Relaxed structures from a DFT study of O on Te's site at the perfect screw dislocation in CdTe (F-43m)

They can include metastable forms and reference structures, such as a clean host or a free molecule. Learned potentials proposed many of the starting structures, and made any amorphous part.

The defect in the dipole's cell (Cd288OTe287, charge +1), relaxed in r2SCAN:
576
Lattice="24.4714 -22.6404 2.3182 23.7863 22.6404 -2.3204 0 0 18.5481" pbc="T T T"
Cd 16.932 11.811 -0.898
Cd 33.028 11.854 -0.888
Te 16.943 14.642 -0.897
Cd 30.34 8.066 -0.753
Cd 22.298 7.973 -0.657
Te 22.31 10.809 -0.684
Te 30.352 10.902 -0.708
Te 27.672 7.096 -0.641
Cd 24.977 11.778 -0.626
Te 24.976 14.613 -0.498
Cd 19.616 15.497 -0.547
Cd 27.64 15.588 -0.527
Te 19.559 18.318 -0.291
Te 27.577 18.418 -0.258
Cd 22.206 19.303 -0.196
Te 2.267 -0.482 0.231
Cd 4.921 0.507 0.283
Cd 44.991 0.29 0.353
Te 36.197 -4.134 0.503
Cd 14.456 -3.308 0.486
Te 42.337 -0.742 0.498
Te 10.301 -0.435 0.505
Te 4.891 3.333 0.553
Cd 36.051 -6.991 0.849
Cd 39.818 4.167 0.832
Cd 7.556 4.292 0.75
Te 7.567 7.127 0.799
Te 39.742 7.013 1.002
Cd 38.957 -3.939 1.136
Cd 10.252 8.037 1.067
Cd 12.928 11.846 1.097
Te 37.043 3.452 1.187
Te 12.942 3.257 1.281
Te 15.601 7.04 1.314
Cd 34.349 8.084 1.311
Cd 11.921 -6.965 1.411
Cd 12.921 0.42 1.397
Te 18.281 10.814 1.422
Te 34.362 10.917 1.422
Cd 15.622 4.198 1.521
Cd 18.278 7.977 1.52
Te 9.247 -7.946 1.614
Te 31.681 7.14 1.566
Cd 20.961 11.727 1.634
Cd 28.999 11.829 1.625
Te 11.933 -4.128 1.724
Te 20.985 3.251 1.73
Cd 31.667 4.311 1.669
Te 23.653 7.051 1.669
Cd 26.321 8.021 1.68
Te 26.33 10.857 1.689
Te 20.979 14.557 1.749
Te 29.011 3.332 1.806
Cd 23.654 4.217 1.809
Te 28.996 14.665 1.778
Cd 23.635 15.538 1.834
Te 18.351 -0.564 1.856
Te 34.217 -0.481 1.944
Cd 36.66 0.822 1.871
Cd 6.451 -3.236 1.971
Cd 21.011 0.418 1.986
Te 26.38 -0.484 2.103
Cd 29.029 0.507 2.082
Te 23.574 18.365 2.1
Cd 26.229 19.351 2.09
Te 23.898 -4.269 2.49
Cd 18.526 -3.35 2.523
Cd 26.564 -3.3 2.517
Te 46.493 -0.534 2.61
Te 6.284 -0.446 2.577
Cd 0.892 0.455 2.561
Te 32.059 -4.184 2.655
Cd 23.952 -18.471 2.844
Te 29.354 -7.982 2.845
Cd 23.959 -7.098 2.78
Te 15.872 -4.298 2.812
Cd 34.772 -3.218 2.769
Cd 40.97 0.354 2.849
Cd 8.928 0.534 2.828
Te 21.293 -19.486 2.929
Te 26.675 -11.793 2.946
Te 21.293 -8.065 2.86
Cd 43.761 4.155 2.936
Te 23.983 -15.624 2.973
Cd 26.65 -14.636 2.973
Cd 21.305 -10.902 2.988
Cd 29.349 -10.822 3.017
Cd 32.03 -7.021 2.977
Cd 18.636 -14.69 3.105
Cd 15.927 -7.119 3.115
Te 41.086 3.199 3.141
Te 8.916 3.358 3.077
Te 18.632 -11.852 3.162
Te 34.726 -11.761 3.229
Te 37.416 -7.955 3.217
Te 38.374 -0.688 3.339
Cd 38.413 8.011 3.347
Te 11.591 7.061 3.409
Te 14.258 10.843 3.441
Cd 13.262 -10.81 3.523
Cd 11.59 4.219 3.568
Cd 35.669 4.364 3.568
Te 35.701 7.175 3.622
Cd 14.267 8.003 3.615
Te 13.257 -7.969 3.689
Cd 40.105 -7.052 3.741
Cd 16.94 11.745 3.732
Te 16.95 14.58 3.742
Te 40.005 -4.211 3.822
Te 14.309 -0.655 3.846
Cd 33.026 11.865 3.77
Te 16.954 3.212 3.867
Te 19.623 7.019 3.854
Cd 30.335 8.079 3.896
Te 30.349 10.913 3.938
Cd 7.885 -7.023 3.961
Te 33.033 3.35 3.958
Cd 19.624 4.18 4.028
Te 27.669 7.103 4.003
Cd 22.298 7.968 3.983
Te 22.31 10.804 3.958
Cd 24.977 11.777 4.013
Cd 16.953 0.363 4.129
Te 25.003 3.292 4.144
Cd 27.666 4.269 4.123
Te 24.977 14.612 4.15
Cd 19.619 15.508 4.05
Cd 27.641 15.588 4.116
Cd 10.464 -3.18 4.177
Te 7.818 -4.184 4.255
Cd 42.682 -3.367 4.338
Te 22.372 -0.514 4.339
Cd 32.972 0.519 4.303
Te 19.58 18.332 4.325
Te 30.343 -0.466 4.426
Cd 25.03 0.463 4.399
Te 27.583 18.419 4.39
Cd 22.232 19.308 4.435
Te 27.942 -4.233 4.849
Cd 22.535 -3.326 4.786
Te 2.283 -0.477 4.846
Te 19.878 -4.3 4.857
Cd 30.621 -3.271 4.918
Cd 4.937 0.508 4.911
Cd 45.123 0.397 4.959
Te 25.314 -8.028 5.107
Cd 27.983 -7.063 5.144
Cd 14.455 -3.306 5.125
Te 42.467 -0.588 5.07
Te 10.301 -0.438 5.143
Te 25.34 -19.356 5.15
Cd 28.005 -18.381 5.191
Cd 19.946 -7.126 5.175
Te 36.063 -4.155 5.2
Te 4.893 3.334 5.186
Te 28.012 -15.545 5.294
Cd 22.643 -14.675 5.295
Te 22.653 -11.834 5.303
Cd 25.323 -10.866 5.258
Te 33.387 -7.962 5.321
Te 19.973 -15.642 5.411
Cd 30.684 -14.585 5.423
Te 30.698 -11.746 5.352
Te 17.279 -8.065 5.425
Cd 7.558 4.287 5.385
Te 7.563 7.122 5.435
Cd 17.289 -10.9 5.491
Cd 33.379 -10.805 5.522
Cd 36.071 -7.007 5.505
Cd 39.754 4.213 5.478
Cd 37.126 0.532 5.634
Te 39.744 7.05 5.648
Cd 10.247 8.024 5.703
Cd 12.921 11.806 5.739
Te 14.605 -11.788 5.812
Te 37.055 3.351 5.804
Te 12.941 3.248 5.922
Cd 12.921 0.412 6.037
Te 15.603 7.026 5.959
Cd 34.356 8.08 5.982
Cd 11.922 -6.961 6.053
Te 18.282 10.797 6.069
Te 34.367 10.913 6.071
Cd 38.596 -3.196 6.186
Cd 15.623 4.186 6.161
Te 31.684 7.138 6.203
Cd 18.281 7.96 6.161
Te 9.245 -7.936 6.262
Cd 31.682 4.306 6.275
Te 23.649 7.051 6.313
Cd 26.318 8.025 6.325
Te 26.323 10.862 6.334
Cd 20.955 11.739 6.267
Cd 28.993 11.832 6.272
Te 11.933 -4.124 6.37
Te 20.981 3.258 6.373
Te 29.021 3.332 6.441
Te 20.954 14.573 6.374
Te 28.991 14.669 6.426
Te 18.35 -0.561 6.499
Te 34.479 -0.395 6.534
Cd 23.652 4.216 6.455
Cd 23.617 15.543 6.472
Cd 6.458 -3.237 6.614
Cd 21.009 0.424 6.633
Te 26.375 -0.483 6.742
Cd 29.022 0.506 6.728
Te 23.567 18.371 6.749
Cd 26.225 19.352 6.735
Te 23.888 -4.27 7.12
Cd 26.552 -3.3 7.13
Cd 18.53 -3.348 7.164
Te 46.552 -0.523 7.219
Te 6.287 -0.445 7.213
Cd 0.946 0.467 7.188
Te 31.96 -4.188 7.293
Cd 23.96 -7.099 7.415
Cd 34.606 -3.161 7.389
Cd 41.082 0.346 7.437
Cd 23.993 -18.43 7.484
Te 21.293 -8.062 7.496
Te 29.345 -7.981 7.481
Te 15.875 -4.296 7.451
Cd 8.932 0.533 7.467
Te 21.328 -19.407 7.561
Te 23.995 -15.591 7.611
Cd 26.663 -14.621 7.613
Te 26.673 -11.782 7.585
Cd 21.309 -10.898 7.624
Cd 32.023 -7.026 7.612
Cd 18.643 -14.679 7.744
Cd 29.345 -10.819 7.658
Te 8.917 3.357 7.715
Te 18.635 -11.842 7.799
Cd 15.929 -7.119 7.754
Te 38.449 -0.672 7.787
Te 41.087 3.197 7.75
Te 34.715 -11.775 7.863
Te 37.4 -7.997 7.866
Te 11.588 7.058 8.047
Cd 38.403 8.007 7.996
Te 14.257 10.832 8.086
Cd 13.266 -10.813 8.164
Cd 11.591 4.217 8.207
Cd 35.708 4.255 8.174
Te 13.26 -7.971 8.327
Te 35.718 7.092 8.255
Cd 14.265 7.994 8.257
Cd 40.078 -7.137 8.374
Te 40.093 -4.308 8.42
Cd 16.942 11.728 8.381
Cd 33.031 11.854 8.419
Te 16.94 14.559 8.394
Te 14.305 -0.655 8.488
Te 16.951 3.214 8.512
Te 19.614 7.03 8.508
Cd 30.342 8.066 8.536
Cd 7.88 -7.021 8.61
Te 33.036 3.364 8.584
Te 27.673 7.097 8.641
Cd 22.29 7.979 8.62
Te 22.296 10.816 8.597
Te 30.352 10.903 8.575
Cd 19.618 4.19 8.671
Cd 24.964 11.787 8.654
Cd 19.604 15.505 8.692
Cd 10.453 -3.179 8.824
Cd 16.948 0.365 8.77
Cd 33.052 0.537 8.818
Te 25.012 3.287 8.783
Cd 27.677 4.263 8.759
Te 24.957 14.623 8.792
Cd 27.624 15.596 8.758
Te 7.805 -4.182 8.909
Cd 42.721 -3.361 8.984
Te 22.382 -0.515 8.98
Te 30.406 -0.448 9.034
Te 19.564 18.325 8.99
Cd 25.044 0.457 9.052
Te 27.547 18.425 9.055
Cd 22.217 19.301 9.088
Cd 22.547 -3.327 9.428
Te 19.886 -4.3 9.497
Te 27.884 -4.237 9.484
Cd 30.537 -3.255 9.545
Te 2.295 -0.474 9.49
Te 42.572 -0.581 9.647
Cd 45.215 0.423 9.566
Cd 4.947 0.511 9.552
Te 25.308 -8.027 9.747
Te 36.098 -4.132 9.749
Te 25.358 -19.346 9.789
Cd 28.021 -18.373 9.83
Cd 19.946 -7.126 9.813
Cd 27.98 -7.067 9.783
Cd 14.456 -3.308 9.762
Te 10.293 -0.437 9.79
Te 4.899 3.337 9.827
Cd 19.97 -18.475 9.896
Te 28.019 -15.538 9.933
Cd 22.645 -14.668 9.936
Te 22.65 -11.828 9.943
Cd 25.32 -10.864 9.899
Te 30.699 -11.744 9.989
Te 33.382 -7.964 9.952
Cd 7.563 4.291 10.024
Te 19.975 -15.633 10.051
Cd 30.691 -14.581 10.061
Cd 17.288 -10.904 10.13
Te 17.28 -8.068 10.064
Cd 36.048 -6.957 10.118
Cd 39.772 4.168 10.108
Te 7.564 7.125 10.075
Cd 33.381 -10.806 10.158
Cd 37.025 0.383 10.206
Te 39.739 7.009 10.284
Cd 10.248 8.027 10.341
Te 37.087 3.217 10.416
Cd 12.907 11.813 10.37
Te 14.603 -11.794 10.456
Te 12.94 3.254 10.563
Te 15.599 7.039 10.609
Cd 34.385 8.029 10.608
Cd 11.924 -6.968 10.691
Cd 38.772 -3.313 10.717
Cd 12.915 0.417 10.678
Te 18.261 10.831 10.748
Te 34.374 10.871 10.707
Cd 15.62 4.197 10.804
Te 31.696 7.125 10.841
Cd 18.273 7.992 10.812
Te 9.248 -7.946 10.901
Cd 31.688 4.293 10.911
Te 23.647 7.053 10.944
Cd 20.946 11.741 10.914
Cd 28.993 11.829 10.901
Te 11.935 -4.13 11.004
Te 20.982 3.253 11.005
Cd 26.315 8.024 10.955
Te 26.324 10.86 10.962
Te 20.942 14.575 11.017
Te 18.348 -0.566 11.135
Te 34.425 -0.444 11.131
Te 29.03 3.322 11.081
Cd 23.65 4.219 11.084
Te 28.991 14.665 11.053
Cd 23.601 15.557 11.119
Cd 6.426 -3.234 11.264
Cd 21.006 0.419 11.266
Te 26.424 -0.479 11.382
Cd 29.088 0.492 11.356
Te 23.486 18.379 11.445
Cd 26.155 19.351 11.397
Te 23.898 -4.266 11.769
Cd 18.529 -3.353 11.801
Cd 26.564 -3.295 11.802
Cd 0.954 0.468 11.833
Te 31.885 -4.215 11.892
Cd 34.526 -3.232 11.883
Te 46.562 -0.524 11.862
Te 6.273 -0.441 11.867
Cd 41.183 0.29 12.005
Cd 24.006 -18.419 12.121
Te 21.292 -8.064 12.136
Te 29.338 -7.988 12.121
Cd 23.959 -7.096 12.056
Te 15.875 -4.302 12.088
Cd 8.92 0.538 12.113
Te 21.34 -19.392 12.194
Te 24.001 -15.583 12.249
Te 26.674 -11.78 12.225
Cd 32.018 -7.045 12.247
Te 38.604 -0.852 12.17
Cd 43.748 4.149 12.215
Cd 26.671 -14.618 12.253
Cd 21.302 -10.901 12.265
Cd 29.347 -10.824 12.298
Cd 18.632 -14.692 12.385
Te 18.63 -11.853 12.439
Cd 15.928 -7.125 12.393
Te 41.089 3.147 12.389
Te 8.916 3.363 12.357
Te 34.706 -11.774 12.504
Te 37.372 -7.993 12.485
Cd 38.404 7.976 12.63
Te 11.592 7.074 12.687
Te 14.252 10.873 12.729
Cd 13.263 -10.823 12.806
Cd 11.589 4.23 12.847
Cd 35.725 4.154 12.766
Te 35.735 7.012 12.885
Cd 14.263 8.03 12.901
Te 13.259 -7.981 12.966
Cd 33.029 11.852 13.034
Cd 40.06 -7.232 13.054
Te 40.073 -4.413 13.101
Te 14.305 -0.656 13.124
Te 16.953 3.213 13.148
Te 19.62 7.024 13.137
Cd 16.924 11.791 13.07
Te 16.904 14.633 13.127
Cd 7.879 -7.02 13.24
Te 33.044 3.347 13.228
Cd 30.337 8.066 13.16
Te 22.304 10.812 13.23
Te 30.351 10.902 13.205
Cd 19.621 4.184 13.304
Te 27.67 7.097 13.271
Cd 22.294 7.976 13.256
Cd 24.971 11.783 13.284
Cd 19.595 15.513 13.327
Cd 16.948 0.364 13.406
Te 25.007 3.287 13.413
Cd 27.669 4.264 13.383
Te 24.965 14.617 13.418
Cd 27.63 15.588 13.388
Te 7.812 -4.181 13.534
Cd 10.459 -3.178 13.452
Cd 33.111 0.53 13.462
Te 22.383 -0.518 13.61
Cd 42.658 -3.406 13.653
Te 30.458 -0.459 13.686
Cd 25.043 0.457 13.666
Te 19.381 18.312 13.733
Te 27.568 18.419 13.663
Cd 22.052 19.288 13.778
Te 19.883 -4.305 14.135
Te 27.939 -4.224 14.142
Cd 22.542 -3.33 14.07
Cd 30.617 -3.265 14.232
Te 2.261 -0.474 14.157
Cd 45.212 0.404 14.211
Cd 4.919 0.513 14.202
Te 35.911 -4.126 14.28
Te 42.572 -0.61 14.284
Te 25.362 -19.344 14.427
Te 25.312 -8.023 14.385
Cd 27.982 -7.057 14.422
Cd 14.456 -3.308 14.398
Te 10.296 -0.438 14.424
Cd 28.025 -18.368 14.469
Cd 25.319 -10.862 14.537
Cd 19.943 -7.133 14.452
Cd 38.365 -2.687 14.539
Te 4.9 3.342 14.469
Te 28.027 -15.532 14.573
Cd 22.64 -14.673 14.574
Te 22.65 -11.831 14.581
Te 30.714 -11.733 14.63
Te 33.407 -7.94 14.592
Te 19.972 -15.646 14.688
Cd 30.699 -14.572 14.703
Te 17.277 -8.08 14.703
Cd 7.564 4.312 14.663
Te 7.59 7.15 14.713
Cd 17.281 -10.917 14.77
Cd 33.394 -10.782 14.806
Cd 36.097 -6.96 14.779
Cd 39.826 4.148 14.768
Te 39.746 6.991 14.924
Cd 10.273 8.088 14.975
Cd 12.977 11.978 15.004
Te 14.6 -11.821 15.094
Te 37.089 3.299 15.137
Te 12.941 3.255 15.197
Te 15.602 7.039 15.237
Cd 34.374 8.038 15.192
Cd 11.922 -6.967 15.325
Cd 12.917 0.418 15.312
Te 34.369 10.878 15.324
Cd 15.621 4.197 15.437
Cd 18.28 7.973 15.443
Te 18.287 10.809 15.37
Te 9.248 -7.949 15.529
Cd 31.671 4.299 15.544
Te 31.691 7.128 15.466
Cd 20.962 11.751 15.545
Cd 28.995 11.827 15.535
Te 11.934 -4.13 15.637
Te 20.984 3.251 15.64
Te 23.651 7.05 15.579
Cd 26.318 8.022 15.59
Te 26.326 10.858 15.597
Te 29.017 3.322 15.707
Cd 23.652 4.216 15.719
Te 20.948 14.579 15.653
Te 28.996 14.663 15.686
Cd 23.609 15.537 15.748
Te 18.352 -0.566 15.769
Cd 36.937 0.614 15.805
Cd 6.442 -3.231 15.886
Te 34.348 -0.446 15.892
Cd 21.011 0.418 15.898
Te 26.4 -0.486 16.003
Cd 29.055 0.493 15.956
Te 23.54 18.366 16.012
Cd 26.199 19.349 16
Te 23.903 -4.269 16.405
Cd 18.527 -3.352 16.437
Cd 26.57 -3.301 16.437
Te 6.277 -0.442 16.497
Cd 0.875 0.44 16.496
Te 32.004 -4.188 16.59
Cd 34.691 -3.231 16.638
Te 46.467 -0.54 16.559
Cd 41.151 0.202 16.645
Cd 23.958 -7.099 16.695
Te 15.873 -4.302 16.724
Cd 8.923 0.542 16.744
Te 21.334 -19.407 16.832
Cd 23.998 -18.425 16.756
Te 21.293 -8.068 16.774
Te 29.347 -7.978 16.757
Te 23.998 -15.589 16.886
Cd 26.667 -14.618 16.888
Te 26.677 -11.779 16.86
Cd 21.302 -10.906 16.904
Cd 29.35 -10.817 16.931
Cd 32.025 -7.03 16.878
Te 38.696 -1.195 16.885
Cd 43.742 4.115 16.862
Cd 18.637 -14.701 17.025
Cd 15.926 -7.124 17.027
Te 41.088 3.073 17.042
Te 8.918 3.366 16.99
Te 18.63 -11.861 17.078
Te 34.778 -11.703 17.137
Te 37.529 -7.802 17.134
Te 11.595 7.082 17.317
Cd 38.411 7.998 17.258
Te 14.26 10.884 17.343
Cd 13.26 -10.823 17.434
Cd 35.649 4.313 17.414
Cd 11.591 4.237 17.477
Te 35.706 7.132 17.52
Cd 14.266 8.039 17.521
Te 13.257 -7.98 17.599
Cd 40.198 -6.655 17.687
Te 14.308 -0.656 17.757
Te 16.954 3.212 17.781
Te 19.626 7.017 17.772
Cd 7.883 -7.021 17.87
Te 33.01 3.378 17.874
Cd 19.624 4.179 17.94
Cd 16.951 0.364 18.039
Te 25.008 3.287 18.05
Cd 27.671 4.262 18.023
Cd 10.461 -3.176 18.085
Cd 32.938 0.567 18.132
Te 7.816 -4.182 18.163
Te 22.383 -0.517 18.245
O 40.398 -4.615 18.306
Te 30.339 -0.476 18.323
Cd 25.044 0.458 18.302
Cd 42.293 -3.624 18.408
Cd 22.542 -3.328 18.702
Te 19.883 -4.302 18.77
Te 27.942 -4.232 18.778
Cd 30.62 -3.276 18.879
Te 25.313 -8.031 19.022
Te 25.337 -19.366 19.066
Cd 28.002 -18.384 19.106
Cd 19.944 -7.128 19.087
Cd 27.983 -7.064 19.061
Te 28.017 -15.546 19.207
Cd 22.632 -14.689 19.213
Te 22.647 -11.845 19.218
Cd 25.316 -10.87 19.174
Te 33.388 -7.958 19.226
Te 19.965 -15.676 19.328
Cd 30.689 -14.582 19.335
Te 30.71 -11.741 19.261
Te 17.278 -8.071 19.337
Cd 17.285 -10.906 19.404
Cd 33.393 -10.805 19.43
Te 14.602 -11.801 19.726
